Relaxed point defects in MgHg2Cd2Te5 (Cm)

Each is one defect in a periodic cell, named by the atoms that it adds and removes. Nearby atoms may have rearranged, and its site needn't be the most stable one. Unless it was free, the lattice is the bulk crystal's, which may come from another functional.

Hg in place of one Te atom (Cd10Hg11Mg5Te24, charge -4), relaxed in r2SCAN+rVV10:
50
Lattice="5.5486 0 -9.7976 9.6927 0 9.7883 7.6206 -11.522 -0.0046" pbc="T T T"
Hg 8.76 -2.318 -7.95
Te 11.708 -6.915 -7.318
Te 12.734 -11.512 -7.167
Cd 12.566 -9.077 -5.699
Cd 4.937 -2.429 -5.687
Te 15.382 -9.095 -5.315
Te 7.755 -2.407 -5.301
Hg 16.044 -11.51 -4.001
Hg 8.315 -4.845 -3.987
Te 18.853 -11.511 -3.479
Te 10.999 -9.212 -3.407
Te 11.145 -4.673 -3.438
Cd 11.968 -11.501 -2.093
Cd 11.795 -2.357 -1.96
Cd 19.422 -9.177 -1.87
Cd 11.838 -6.983 -1.94
Cd 4.229 -4.533 -1.943
Te 14.694 -11.519 -1.42
Te 6.952 -9.173 -1.386
Te 14.608 -6.918 -1.395
Te 6.994 -4.614 -1.381
Te 14.54 -2.34 -1.332
Mg 15.325 -9.21 0.03
Mg 7.671 -2.311 0.034
Mg 7.527 -6.935 0.062
Mg 15.124 -4.611 0.075
Te 10.407 -11.501 0.3
Te 17.891 -4.714 0.438
Te 10.389 -2.139 0.442
Te 18.027 -9.433 0.539
Te 10.285 -6.799 0.454
Hg 10.92 -9.178 1.86
Hg 18.485 -7.056 1.961
Hg 10.862 -4.436 1.977
Te 13.731 -9.135 2.346
Te 6.028 -2.411 2.31
Te 13.767 -4.609 2.501
Hg 11.974 -0.072 2.942
Hg 9.278 -0.18 3.041
Cd 6.717 -0.03 3.718
Cd 14.585 -6.918 3.934
Cd 6.964 -4.592 3.879
Te 17.336 -7.223 4.535
Te 9.69 -4.257 4.531
Hg 17.651 -10.075 5.486
Hg 10.072 -1.404 5.659
Hg 10.392 -6.642 5.783
Te 13.199 -6.874 6.408
Te 13.068 -2.289 6.407
Mg 17.293 -11.504 9.705

Hg in place of one Te atom (Cd10Hg11Mg5Te24, charge -1, atomic moments summing to 0.5 μB), relaxed in r2SCAN+rVV10:
50
Lattice="5.5486 0 -9.7976 9.6927 0 9.7883 7.6206 -11.522 -0.0046" pbc="T T T"
Te 8.338 -4.616 -9.286
Hg 9.051 -6.942 -7.863
Hg 9.071 -2.31 -7.654
Te 11.851 -6.928 -7.39
Te 11.781 -11.491 -7.301
Cd 12.577 -9.176 -5.809
Te 15.365 -9.202 -5.463
Te 7.611 -6.863 -5.409
Te 7.636 -2.258 -5.24
Hg 8.307 -9.16 -3.942
Hg 15.968 -6.955 -3.911
Hg 15.957 -11.38 -3.832
Hg 8.367 -4.605 -3.848
Te 11.1 -9.12 -3.415
Te 11.179 -4.575 -3.383
Te 11.155 -0.007 -3.436
Cd 4.315 -0.008 -2.291
Cd 19.377 -9.2 -1.977
Cd 4.184 -4.605 -1.936
Cd 11.931 -2.251 -1.92
Cd 11.818 -6.863 -1.84
Te 6.915 -9.124 -1.45
Te 14.591 -11.478 -1.354
Te 14.612 -6.904 -1.402
Te 6.953 -4.581 -1.377
Te 14.73 -2.158 -1.298
Mg 7.725 -6.859 -0.01
Mg 15.306 -4.593 -0.03
Mg 7.638 -2.288 0.013
Mg 7.65 -11.292 0.113
Hg 3.029 -0.577 0.069
Mg 15.158 -9.174 0.154
Te 17.941 -9.231 0.465
Te 10.395 -2.278 0.457
Te 10.426 -6.951 0.589
Hg 9.581 -9.734 1.355
Hg 18.696 -11.503 1.964
Hg 11.098 -4.58 1.954
Te 13.492 -9.242 2.336
Te 13.92 -4.66 2.371
Te 6.364 -2.288 2.478
Cd 14.514 -11.35 3.821
Cd 14.501 -7.075 3.79
Cd 14.607 -2.361 3.8
Cd 6.961 -4.634 3.918
Te 17.293 -11.479 4.423
Te 9.741 -4.596 4.457
Hg 10.363 -2.26 5.902
Te 13.196 -2.38 6.241
Te 13.225 -6.893 6.332

Hg in place of one Te atom (Cd10Hg11Mg5Te24, charge -3, atomic moments summing to 0.6 μB), relaxed in r2SCAN+rVV10:
50
Lattice="5.5486 0 -9.7976 9.6927 0 9.7883 7.6206 -11.522 -0.0046" pbc="T T T"
Hg 8.791 -2.329 -7.925
Te 11.733 -6.909 -7.336
Te 5.143 -0.001 -7.166
Cd 12.564 -9.081 -5.727
Cd 4.92 -2.443 -5.718
Te 15.369 -9.063 -5.29
Te 7.733 -2.446 -5.296
Hg 16.019 -11.517 -3.989
Hg 8.328 -4.908 -4.004
Te 11.208 -0.014 -3.512
Te 11.016 -9.228 -3.409
Te 11.123 -4.653 -3.438
Cd 4.328 -0.008 -2.066
Cd 19.348 -9.196 -1.936
Cd 11.796 -6.957 -1.938
Cd 4.201 -4.553 -1.934
Cd 11.736 -2.336 -1.914
Te 6.882 -9.217 -1.364
Te 14.577 -6.916 -1.43
Te 6.982 -4.627 -1.433
Te 14.506 -2.366 -1.373
Te 7.058 -0.01 -1.429
Mg 15.298 -9.204 -0.004
Mg 7.531 -6.933 0.023
Mg 15.139 -4.623 0.048
Mg 7.684 -2.335 -0.002
Te 10.403 -11.514 0.319
Te 18 -9.426 0.498
Te 10.273 -6.797 0.464
Te 17.9 -4.724 0.461
Te 10.381 -2.079 0.516
Hg 10.882 -9.177 1.883
Hg 10.896 -4.423 1.949
Hg 18.531 -7.087 1.952
Te 13.695 -9.133 2.305
Te 6.07 -2.404 2.293
Te 13.78 -4.627 2.476
Hg 19.632 -11.513 2.966
Hg 16.94 -11.465 3.109
Cd 6.724 -0.014 3.683
Cd 14.594 -6.949 3.891
Cd 6.968 -4.581 3.885
Te 17.336 -7.319 4.519
Te 9.699 -4.204 4.507
Hg 10.154 -1.385 5.737
Hg 17.799 -10.106 5.775
Hg 10.406 -6.586 5.813
Te 13.206 -6.866 6.366
Te 13.075 -2.306 6.394
Mg 9.676 -0.038 9.702

Cd in place of one Te atom (Cd11Hg10Mg5Te24, charge +4), relaxed in r2SCAN+rVV10:
50
Lattice="5.5486 0 -9.7976 9.6927 0 9.7883 7.6206 -11.522 -0.0046" pbc="T T T"
Te 11.692 -6.859 -7.466
Hg 9.005 -2.927 -7.407
Te 11.819 -11.516 -7.321
Cd 12.285 -9.103 -5.959
Cd 12.547 -4.88 -5.735
Te 7.64 -6.931 -5.397
Te 15.087 -9.187 -5.335
Te 7.444 -2.349 -5.253
Hg 16.226 -11.518 -4.383
Hg 15.877 -6.848 -3.916
Hg 8.273 -4.693 -3.84
Te 11.019 -9.142 -3.454
Te 11.038 -4.633 -3.437
Te 11.103 -0.004 -3.28
Cd 12.084 -11.518 -2.652
Cd 11.836 -6.896 -1.979
Cd 4.204 -4.63 -1.97
Cd 11.786 -2.416 -1.946
Te 6.937 -9.218 -1.479
Te 14.557 -2.361 -1.471
Te 14.558 -6.86 -1.442
Te 6.918 -4.697 -1.396
Te 6.989 -0.018 -1.439
Mg 15.275 -9.094 -0.081
Mg 14.611 -0.026 -0.134
Mg 7.578 -6.987 -0.006
Mg 15.189 -4.599 0.009
Mg 7.632 -2.454 -0.04
Te 10.313 -6.868 0.383
Te 17.931 -4.609 0.393
Te 10.326 -2.261 0.448
Te 17.957 -9.221 0.465
Cd 13.417 -11.519 1.078
Hg 18.765 -11.506 1.864
Hg 18.586 -6.908 1.89
Hg 10.963 -4.556 1.878
Hg 11.134 -8.581 2.323
Te 13.755 -4.657 2.351
Te 13.889 -9.149 2.479
Te 6.232 -2.358 2.51
Cd 14.349 -2.397 3.838
Cd 14.571 -11.509 4.138
Cd 14.608 -6.621 4.1
Te 9.712 -0.008 4.307
Te 9.72 -4.57 4.383
Hg 17.922 -9.286 5.81
Hg 10.304 -2.233 5.839
Te 13.087 -6.902 6.38
Te 13.089 -2.38 6.355
Cd 13.856 -9.118 7.863

Cd in place of one Te atom (Cd11Hg10Mg5Te24, charge -2), relaxed in r2SCAN+rVV10:
50
Lattice="5.5486 0 -9.7976 9.6927 0 9.7883 7.6206 -11.522 -0.0046" pbc="T T T"
Mg 5.538 -0.068 -9.606
Te 8.364 -4.54 -9.172
Hg 9.089 -6.896 -7.864
Te 11.896 -6.926 -7.346
Te 4.133 -0.029 -7.2
Cd 12.629 -9.21 -5.793
Cd 4.955 -2.305 -5.685
Te 15.438 -9.181 -5.572
Te 7.757 -2.343 -5.555
Te 7.674 -6.918 -5.357
Hg 8.358 -0.004 -4.143
Hg 15.892 -6.981 -3.898
Hg 8.286 -4.509 -3.874
Hg 8.367 -9.185 -3.847
Te 11.135 -4.626 -3.455
Te 11.186 -0.022 -3.516
Te 11.18 -9.246 -3.348
Te 3.527 -2.298 -3.233
Cd 11.794 -2.304 -1.99
Cd 11.791 -6.884 -1.88
Cd 11.957 -11.506 -1.786
Cd 4.17 -4.685 -1.814
Te 7.224 -0.03 -1.523
Te 6.971 -9.279 -1.364
Te 14.598 -6.936 -1.366
Te 6.977 -4.646 -1.348
Te 14.562 -2.341 -1.338
Mg 15.337 -9.263 0.011
Mg 7.765 -6.942 0.028
Mg 15.351 -4.658 0.057
Mg 7.625 -2.308 0.063
Te 18.075 -9.229 0.461
Te 10.387 -2.315 0.476
Te 10.487 -6.973 0.598
Cd 12.124 -11.16 0.936
Hg 9.515 -9.832 1.139
Hg 2.204 -1.572 1.15
Hg 11.151 -4.614 1.94
Hg 11.068 -0.015 1.974
Te 6.044 -2.225 2.334
Te 13.87 -9.269 2.376
Te 13.949 -4.58 2.496
Cd 6.911 -4.476 3.818
Cd 7.059 -0.062 3.818
Cd 14.573 -6.953 3.901
Te 9.71 -4.599 4.43
Te 9.782 -0.02 4.498
Hg 10.423 -2.352 5.973
Te 13.191 -6.921 6.366
Cd 13.911 -9.258 7.779

Cd in place of one Te atom (Cd11Hg10Mg5Te24, charge -4), relaxed in r2SCAN+rVV10:
50
Lattice="5.5486 0 -9.7976 9.6927 0 9.7883 7.6206 -11.522 -0.0046" pbc="T T T"
Mg 13.215 -11.48 -9.693
Hg 8.93 -2.302 -7.898
Hg 8.943 -6.888 -7.752
Te 11.807 -6.917 -7.301
Cd 12.396 -9.293 -5.793
Cd 4.842 -2.207 -5.804
Te 15.225 -9.221 -5.386
Te 7.657 -2.197 -5.358
Te 7.744 -7.031 -5.228
Hg 8.428 -4.588 -4.087
Hg 16.093 -11.428 -3.822
Te 18.863 -11.484 -3.592
Te 10.889 -9.224 -3.435
Te 11.229 -4.564 -3.44
Cd 11.882 -11.478 -2.085
Cd 11.816 -6.99 -2.058
Cd 4.289 -4.579 -1.975
Cd 11.966 -2.21 -1.976
Te 14.596 -6.919 -1.463
Te 7.058 -4.654 -1.464
Te 14.634 -11.5 -1.355
Te 7.054 -9.204 -1.318
Te 14.702 -2.3 -1.252
Mg 15.298 -9.153 0.041
Mg 15.203 -4.646 0.045
Mg 7.649 -2.371 -0.011
Mg 7.594 -6.928 0.066
Te 10.446 -11.474 0.421
Te 10.368 -6.856 0.423
Te 17.972 -4.652 0.427
Te 10.403 -2.295 0.375
Te 18.041 -9.23 0.489
Hg 11.093 -9.146 1.934
Hg 11.038 -4.565 1.977
Cd 9.839 -0.044 2.157
Te 21.46 -11.508 2.402
Te 13.864 -9.151 2.447
Te 6.167 -2.362 2.351
Te 13.89 -4.584 2.492
Cd 7.468 -0.018 3.593
Cd 7.071 -4.59 3.869
Cd 14.676 -6.87 3.958
Te 9.828 -4.447 4.497
Hg 11.342 -0.522 4.524
Hg 16.934 -10.002 5.379
Hg 8.787 -1.67 5.515
Hg 10.454 -6.852 5.746
Te 13.248 -6.952 6.415
Te 13.106 -2.323 6.424
Cd 14.004 -9.289 7.892

Cd in place of one Te atom (Cd11Hg10Mg5Te24, charge +3, atomic moments summing to 0.5 μB), relaxed in r2SCAN+rVV10:
50
Lattice="5.5486 0 -9.7976 9.6927 0 9.7883 7.6206 -11.522 -0.0046" pbc="T T T"
Hg 9.062 -2.696 -7.576
Te 11.74 -6.879 -7.421
Te 11.819 -11.52 -7.31
Cd 12.359 -9.136 -5.912
Cd 12.468 -4.685 -5.858
Te 15.15 -9.223 -5.344
Te 7.546 -2.302 -5.318
Hg 16.118 -11.511 -4.062
Hg 15.886 -6.864 -3.919
Hg 8.285 -4.655 -3.886
Te 11.062 -4.647 -3.455
Te 11.06 -9.173 -3.412
Te 11.149 -0.013 -3.306
Cd 4.356 -0.002 -2.326
Cd 11.851 -6.894 -1.961
Cd 4.223 -4.652 -1.986
Cd 11.796 -2.418 -1.953
Te 6.967 -9.2 -1.468
Te 14.579 -2.365 -1.468
Te 14.586 -6.897 -1.418
Te 6.951 -4.649 -1.408
Te 7.007 -0.012 -1.407
Mg 15.295 -9.169 -0.053
Mg 14.625 -0.021 -0.127
Mg 7.585 -6.948 0.001
Mg 15.207 -4.61 0.017
Mg 7.666 -2.378 -0.041
Te 10.333 -6.876 0.416
Te 17.964 -4.594 0.4
Te 17.995 -9.198 0.473
Te 10.37 -2.279 0.467
Cd 4.83 -0.003 0.834
Hg 18.74 -11.496 1.909
Hg 18.64 -6.884 1.932
Hg 11.051 -4.567 1.927
Hg 11.123 -8.777 2.21
Te 13.891 -9.273 2.404
Te 13.828 -4.642 2.405
Te 6.3 -2.256 2.428
Cd 14.533 -6.855 3.948
Cd 14.447 -2.366 3.896
Cd 14.56 -11.515 4.054
Te 17.292 -6.922 4.387
Te 9.681 -4.591 4.377
Te 9.713 -0.003 4.363
Hg 17.978 -9.243 5.807
Hg 10.352 -2.281 5.825
Te 13.116 -6.915 6.34
Te 13.13 -2.355 6.387
Cd 13.877 -9.132 7.851

Cd in place of one Te atom (Cd11Hg10Mg5Te24, charge -1, atomic moments summing to 0.6 μB), relaxed in r2SCAN+rVV10:
50
Lattice="5.5486 0 -9.7976 9.6927 0 9.7883 7.6206 -11.522 -0.0046" pbc="T T T"
Mg 5.7 -0.024 -9.585
Te 8.329 -4.612 -9.227
Hg 9.071 -6.91 -7.791
Te 11.872 -6.923 -7.361
Te 4.197 -0.011 -7.234
Cd 12.594 -9.196 -5.785
Cd 4.922 -2.308 -5.719
Te 15.395 -9.179 -5.582
Te 7.724 -2.315 -5.543
Hg 15.95 -11.493 -4.134
Hg 15.885 -6.976 -3.923
Hg 8.294 -4.53 -3.92
Hg 8.3 -9.203 -3.823
Te 11.149 -0.019 -3.47
Te 11.126 -4.594 -3.426
Te 11.127 -9.206 -3.343
Te 3.491 -2.322 -3.276
Cd 11.952 -11.508 -1.967
Cd 11.85 -2.283 -1.951
Cd 11.778 -6.858 -1.857
Cd 4.181 -4.692 -1.855
Te 7.138 -0.016 -1.456
Te 14.578 -6.943 -1.393
Te 6.973 -4.624 -1.387
Te 6.97 -9.276 -1.323
Te 14.632 -2.284 -1.288
Mg 7.748 -6.908 0.007
Mg 15.312 -4.672 0.031
Mg 15.304 -9.222 0.05
Mg 7.642 -2.336 0.069
Te 18.045 -9.21 0.477
Te 10.398 -2.285 0.481
Te 10.46 -6.929 0.609
Cd 12.272 -11.394 0.931
Hg 9.716 -9.811 1.064
Hg 2.514 -1.709 1.198
Hg 18.741 -11.507 1.948
Hg 11.127 -4.575 1.97
Te 13.753 -9.304 2.356
Te 6.093 -2.233 2.365
Te 13.929 -4.582 2.475
Cd 14.499 -6.949 3.887
Cd 6.893 -4.536 3.862
Cd 7.037 -0.024 3.869
Te 17.302 -6.936 4.438
Te 9.691 -4.586 4.445
Te 9.785 -0.003 4.463
Hg 10.364 -2.323 5.97
Te 13.173 -6.944 6.367
Cd 13.912 -9.255 7.815

Cd in place of one Te atom (Cd11Hg10Mg5Te24, charge -3, atomic moments summing to 0.5 μB), relaxed in r2SCAN+rVV10:
50
Lattice="5.5486 0 -9.7976 9.6927 0 9.7883 7.6206 -11.522 -0.0046" pbc="T T T"
Hg 8.982 -6.843 -7.755
Te 11.832 -6.925 -7.377
Cd 4.864 -2.196 -5.872
Cd 12.396 -9.296 -5.848
Te 15.219 -9.239 -5.411
Te 7.669 -2.226 -5.388
Te 7.736 -6.968 -5.258
Hg 8.433 -4.569 -4.013
Hg 16.022 -11.459 -3.85
Te 18.792 -11.516 -3.508
Te 10.884 -9.223 -3.49
Te 11.223 -4.542 -3.406
Te 3.518 -2.321 -3.374
Cd 11.891 -11.438 -2.085
Cd 11.806 -6.996 -2.071
Cd 4.246 -4.634 -1.962
Cd 19.535 -9.304 -1.883
Cd 11.886 -2.207 -1.844
Te 7.075 -9.255 -1.512
Te 14.584 -6.915 -1.455
Te 7.03 -4.656 -1.451
Te 14.632 -11.496 -1.356
Te 14.661 -2.304 -1.319
Mg 7.649 -11.483 0.033
Mg 15.273 -9.152 0.027
Mg 7.617 -6.993 -0.036
Mg 15.205 -4.626 0.03
Mg 7.63 -2.363 -0.019
Te 10.428 -11.471 0.396
Te 10.378 -6.875 0.418
Te 17.979 -4.601 0.449
Te 18.01 -9.204 0.524
Te 10.344 -2.228 0.538
Hg 11.101 -9.171 1.926
Hg 3.457 -2.245 1.906
Hg 11.02 -4.592 1.996
Te 21.419 -11.5 2.336
Cd 17.742 -11.434 2.326
Te 6.246 -2.328 2.394
Te 13.884 -9.192 2.454
Te 13.87 -4.588 2.469
Cd 7.338 -0.015 3.784
Cd 14.662 -6.867 3.945
Cd 7.06 -4.631 3.888
Te 9.813 -4.501 4.516
Hg 11.435 -0.563 4.714
Hg 16.933 -9.922 5.132
Hg 8.821 -1.722 5.476
Hg 10.431 -6.901 5.776
Te 13.229 -6.985 6.407

One interstitial Mg atom (Cd20Hg20Mg11Te50, charge +2), relaxed in r2SCAN+rVV10:
101
Lattice="-15.2412 0 0.0092 2.0721 11.522 9.793 -2.0721 11.522 -9.793" pbc="T T T"
Mg -2.079 11.524 -9.771
Te -14.592 11.54 -9.303
Hg -13.818 9.248 -7.855
Hg -6.251 11.545 -7.82
Te -11.059 9.235 -7.363
Te -3.462 11.529 -7.371
Te -11.068 13.83 -7.359
Cd -2.834 9.232 -5.882
Cd -10.405 11.539 -5.871
Cd -2.799 13.829 -5.884
Te -7.634 6.928 -5.36
Te -15.275 9.243 -5.421
Te -7.634 11.533 -5.364
Te -15.261 13.833 -5.379
Te -7.635 16.137 -5.364
Hg -6.929 4.663 -3.864
Hg -6.936 9.242 -3.891
Hg -14.55 11.539 -3.927
Hg -6.936 13.836 -3.9
Hg -14.552 16.129 -3.925
Hg -6.934 18.431 -3.895
Hg -14.453 7.249 -3.691
Te -4.147 4.606 -3.39
Te -11.715 6.892 -3.414
Te -4.152 9.219 -3.415
Te -11.775 11.512 -3.407
Te -4.152 13.829 -3.423
Te -11.775 16.144 -3.409
Te -4.151 18.438 -3.414
Cd -11.036 9.216 -1.952
Cd -3.44 11.532 -1.981
Cd -11.002 13.828 -2.037
Cd -3.442 16.124 -1.978
Cd -11.037 18.438 -1.954
Cd -3.475 2.304 -1.912
Cd -11.06 4.594 -1.903
Cd -3.485 6.928 -1.94
Cd -3.486 20.727 -1.937
Te -0.702 2.299 -1.379
Te -8.295 4.608 -1.391
Te -0.711 6.887 -1.38
Te -8.287 9.213 -1.397
Te -0.677 11.492 -1.444
Te -8.283 13.829 -1.385
Te -0.678 16.149 -1.441
Te -8.288 18.446 -1.4
Te -0.711 20.755 -1.384
Mg -0.065 13.818 -0.112
Mg -7.638 2.305 0.012
Mg -0.004 4.593 0.024
Mg -7.634 6.912 0.003
Mg -0.036 9.211 -0.009
Mg -7.609 11.512 -0.02
Mg -7.615 16.147 -0.021
Mg -0.038 18.43 -0.011
Mg -7.636 20.745 0.002
Te -12.535 9.189 0.446
Te -12.536 18.486 0.446
Te -4.907 2.317 0.497
Te -12.517 4.609 0.492
Te -4.9 6.913 0.489
Te -4.863 11.488 0.465
Te -12.528 13.842 0.491
Te -4.869 16.193 0.468
Te -4.903 20.764 0.491
Hg -11.748 6.911 1.938
Hg -11.705 11.406 1.926
Hg -4.515 13.843 1.902
Hg -11.707 16.293 1.949
Hg -11.772 2.315 1.975
Hg -4.178 4.615 1.974
Hg -4.173 9.188 1.987
Hg -4.175 18.497 1.994
Te -1.389 4.606 2.423
Te -8.987 6.907 2.429
Te -1.381 9.202 2.409
Te -8.957 11.538 2.419
Te -1.344 13.826 2.414
Te -8.959 16.127 2.421
Te -1.383 18.455 2.409
Mg -13.792 13.836 3.03
Cd -8.334 4.602 3.918
Cd -0.758 6.903 3.911
Cd -8.324 9.21 3.882
Cd -0.758 11.443 3.946
Cd -8.302 13.832 3.919
Cd -0.768 16.212 3.944
Cd -8.325 18.456 3.885
Te -13.2 6.901 4.374
Te -5.559 9.217 4.428
Te -13.147 11.487 4.452
Te -5.531 13.836 4.484
Te -13.158 16.179 4.461
Hg -4.855 11.486 5.922
Hg -12.421 13.833 6.032
Hg -12.383 8.917 6.088
Te -9.642 9.242 6.376
Te -2.073 11.526 6.402
Te -9.654 13.828 6.381
Cd -8.986 11.537 7.888
Te -6.221 11.527 8.397

One Mg vacancy (Cd20Hg20Mg9Te50, charge -2), relaxed in r2SCAN+rVV10:
99
Lattice="-15.2412 0 0.0092 2.0721 11.522 9.793 -2.0721 11.522 -9.793" pbc="T T T"
Te -14.955 11.521 -9.385
Hg -13.856 9.432 -7.956
Hg -13.876 13.622 -7.96
Hg -6.011 11.532 -7.726
Te -3.268 11.522 -7.63
Te -11.084 9.22 -7.361
Te -11.095 13.824 -7.365
Cd -10.402 6.921 -5.859
Cd -2.81 9.352 -5.946
Cd -10.394 11.526 -5.883
Cd -2.812 13.689 -5.943
Cd -10.409 16.122 -5.863
Te -7.607 6.915 -5.372
Te -15.247 9.222 -5.422
Te -7.612 11.524 -5.374
Te -15.248 13.825 -5.419
Te -7.615 16.132 -5.376
Hg -6.9 4.616 -3.872
Hg -14.576 6.944 -3.915
Hg -6.913 9.228 -3.887
Hg -14.581 11.524 -3.943
Hg -6.913 13.824 -3.887
Hg -14.573 16.106 -3.911
Hg -6.902 18.43 -3.873
Te -4.111 4.575 -3.384
Te -11.768 6.903 -3.393
Te -4.12 9.222 -3.433
Te -11.768 11.521 -3.413
Te -4.121 13.819 -3.43
Te -11.765 16.138 -3.39
Te -4.112 18.461 -3.387
Cd -3.296 2.305 -1.865
Cd -11.096 4.573 -1.917
Cd -3.439 6.911 -1.949
Cd -11.078 9.218 -1.927
Cd -3.446 11.52 -1.937
Cd -11.078 13.823 -1.925
Cd -3.435 16.129 -1.945
Cd -11.095 18.467 -1.911
Cd -3.295 20.726 -1.866
Te -8.302 4.601 -1.388
Te -0.669 6.898 -1.395
Te -8.292 9.216 -1.391
Te -0.666 11.519 -1.404
Te -8.291 13.828 -1.39
Te -0.664 16.137 -1.391
Te -8.3 18.436 -1.387
Te -0.611 2.071 -1.185
Te -0.613 20.962 -1.181
Mg -0.047 4.517 -0.064
Mg -0.04 18.517 -0.056
Mg -7.619 2.291 0.021
Mg -7.631 6.904 0.021
Mg -0.018 9.209 0.012
Mg -7.635 11.521 0.023
Mg -0.014 13.825 0.017
Mg -7.626 16.136 0.023
Mg -7.612 20.745 0.02
Te -4.887 2.246 0.497
Te -12.539 4.564 0.51
Te -4.887 6.901 0.488
Te -12.515 9.222 0.509
Te -4.891 11.528 0.494
Te -12.511 13.826 0.515
Te -4.882 16.152 0.493
Te -12.531 18.486 0.518
Te -4.883 20.805 0.499
Hg -4.132 4.548 1.934
Hg -4.125 18.509 1.94
Hg -11.818 6.869 1.969
Hg -4.164 9.207 1.98
Hg -4.16 13.849 1.982
Hg -11.813 16.182 1.975
Hg -11.835 11.524 2.054
Te -1.351 4.572 2.426
Te -9.005 6.915 2.443
Te -9.006 11.521 2.442
Te -9 16.128 2.446
Te -1.347 18.464 2.434
Te -1.368 9.219 2.451
Te -1.364 13.82 2.455
Cd -0.701 6.877 3.916
Cd -0.699 16.159 3.922
Cd -8.35 9.219 3.959
Cd -0.67 11.518 3.97
Cd -8.347 13.821 3.958
Te -13.163 6.943 4.463
Te -5.553 9.227 4.45
Te -13.147 11.521 4.534
Te -5.551 13.818 4.451
Te -13.162 16.101 4.465
Hg -4.798 11.522 5.963
Hg -12.605 9.187 6.145
Hg -12.605 13.859 6.142
Te -9.726 9.24 6.407
Te -2.023 11.517 6.446
Te -9.728 13.8 6.407
Cd -9.082 11.521 7.997
Te -6.269 11.518 8.414

One Cd vacancy (Cd19Hg20Mg10Te50, charge -2), relaxed in r2SCAN+rVV10:
99
Lattice="-15.2412 0 0.0092 2.0721 11.522 9.793 -2.0721 11.522 -9.793" pbc="T T T"
Mg -17.291 11.522 -9.747
Te -14.564 11.529 -9.236
Hg -13.575 9.228 -7.802
Hg -13.587 13.838 -7.799
Hg -6.304 11.531 -7.59
Te -3.475 11.524 -7.353
Te -10.91 9.495 -7.182
Te -10.918 13.559 -7.188
Cd -10.414 7.04 -5.963
Cd -2.72 9.235 -5.869
Cd -2.724 13.814 -5.868
Te -15.18 9.291 -5.397
Te -8.038 11.526 -5.433
Te -15.186 13.765 -5.392
Te -7.623 6.961 -5.33
Te -7.636 16.082 -5.338
Hg -6.935 9.432 -3.997
Hg -6.94 13.619 -3.997
Hg -6.93 4.652 -3.879
Hg -14.479 7.01 -3.926
Hg -14.48 16.049 -3.926
Hg -6.933 18.392 -3.887
Hg -14.277 11.527 -3.815
Te -11.528 11.523 -3.69
Te -4.123 4.608 -3.403
Te -11.705 6.954 -3.418
Te -4.154 9.232 -3.432
Te -4.159 13.819 -3.432
Te -11.704 16.088 -3.426
Te -4.124 18.439 -3.405
Cd -11.078 9.359 -2.006
Cd -3.406 11.526 -1.965
Cd -11.076 13.686 -2.009
Cd -3.442 2.305 -1.898
Cd -11.066 4.65 -1.93
Cd -3.433 6.935 -1.939
Cd -3.433 16.114 -1.939
Cd -11.066 18.393 -1.931
Cd -3.442 20.739 -1.895
Te -0.651 2.303 -1.391
Te -8.29 4.591 -1.371
Te -0.647 6.921 -1.424
Te -8.286 9.224 -1.438
Te -0.63 11.524 -1.431
Te -8.286 13.822 -1.437
Te -0.646 16.128 -1.421
Te -8.288 18.451 -1.372
Te -0.651 20.743 -1.394
Mg -15.229 4.621 0.02
Mg -7.638 6.935 -0.017
Mg -15.236 9.227 0.003
Mg -7.638 11.524 -0.038
Mg -15.23 13.821 0.003
Mg -7.632 16.109 -0.013
Mg -15.224 18.427 0.022
Mg -7.676 2.316 0.13
Mg -7.672 20.726 0.132
Te -4.898 2.263 0.515
Te -12.488 4.57 0.509
Te -4.89 6.902 0.486
Te -12.492 9.22 0.454
Te -4.883 11.527 0.459
Te -12.487 13.831 0.455
Te -4.883 16.152 0.492
Te -12.482 18.486 0.514
Te -4.896 20.79 0.519
Hg -11.766 6.907 1.937
Hg -11.783 11.527 1.94
Hg -11.757 16.149 1.939
Hg -4.194 4.571 1.991
Hg -4.169 9.222 1.951
Hg -4.166 13.832 1.955
Hg -4.188 18.487 1.996
Te -1.371 4.599 2.428
Te -8.972 6.886 2.43
Te -1.361 9.219 2.423
Te -8.979 11.523 2.416
Te -1.356 13.833 2.422
Te -8.966 16.158 2.436
Te -1.366 18.451 2.431
Cd -8.35 4.484 3.818
Cd -0.68 6.903 3.913
Cd -8.319 9.208 3.909
Cd -0.689 11.526 3.918
Cd -8.321 13.834 3.917
Cd -0.678 16.147 3.915
Te -13.138 6.895 4.431
Te -5.533 9.219 4.44
Te -13.144 11.527 4.433
Te -5.534 13.83 4.441
Te -13.134 16.159 4.432
Hg -12.436 9.204 5.911
Hg -12.437 13.852 5.913
Hg -4.875 11.526 5.968
Te -9.648 9.219 6.403
Te -2.056 11.523 6.394
Te -9.649 13.826 6.408
Cd -8.998 11.522 7.93
Te -6.221 11.523 8.455
